Relaxed point defects in Mn5GeSi2 (Amm2)

Each is one defect in a periodic cell, named by the atoms that it adds and removes. Nearby atoms may have rearranged, and its site needn't be the most stable one. Unless it was free, the lattice is the bulk crystal's, which may come from another functional.

One interstitial Be atom (BeGe8Mn40Si16, net moment 113.4 μB), relaxed in r2SCAN with the lattice free:
65
Lattice="-4.8961 0 7.0295 0 -12.1921 0 0.0045 24.3843 14.062" pbc="T T T"
Mn -0.003 0.014 0.049
Ge -0.021 -9.745 0.394
Ge -0.021 -2.42 0.394
Mn -1.237 -8.088 1.784
Mn -1.237 -4.077 1.784
Mn -0.014 -1.431 2.673
Mn -0.014 1.458 2.673
Mn -2.431 0.014 3.533
Mn -2.438 -7.554 4.455
Mn -2.438 -4.61 4.455
Si -0.026 0.014 4.618
Mn -3.655 -10.183 5.299
Mn -3.655 -1.981 5.299
Mn -1.235 -2.002 5.302
Mn -1.235 2.03 5.302
Si -2.402 0.014 6.051
Si -2.434 -3.673 6.69
Si -2.434 3.701 6.69
Mn -2.448 -6.082 7.029
Ge -0.018 2.424 7.443
Ge -0.018 9.796 7.443
Mn -2.538 -1.54 7.923
Mn -2.538 1.567 7.923
Si -4.893 -6.082 8.131
Si 0.001 6.11 8.133
Mn -3.652 -4.07 8.814
Mn -3.652 4.098 8.814
Mn -1.234 4.1 8.813
Mn -1.234 8.12 8.813
Be -1.235 12.206 8.824
Si -2.436 6.11 9.537
Si -2.408 2.413 10.195
Si -2.408 9.807 10.195
Mn -2.55 0.014 10.611
Mn -4.884 6.11 10.603
Ge -4.885 -3.655 10.945
Ge -4.885 3.682 10.945
Ge 0 8.525 10.954
Ge 0 15.887 10.954
Mn -2.447 4.629 11.481
Mn -2.447 7.591 11.481
Si -0.036 12.206 11.625
Mn -3.653 2.02 12.328
Mn -3.653 10.2 12.328
Mn -1.235 10.192 12.326
Mn -1.235 14.22 12.326
Si -2.412 12.206 13.056
Mn -4.885 4.662 13.222
Mn -4.885 7.558 13.222
Mn 0.002 16.863 13.22
Mn 0.002 19.741 13.22
Si -2.45 8.532 13.726
Si -2.45 15.88 13.726
Mn -2.447 6.11 14.065
Mn -4.79 12.206 14.071
Mn -2.427 10.73 15.004
Mn -2.427 13.682 15.004
Mn -3.653 8.125 15.845
Mn -3.653 16.287 15.844
Si -2.442 18.302 16.569
Mn -4.775 10.703 16.774
Mn -4.775 13.709 16.774
Si -2.421 14.631 17.249
Si -2.421 21.973 17.249
Mn -4.884 18.302 17.64
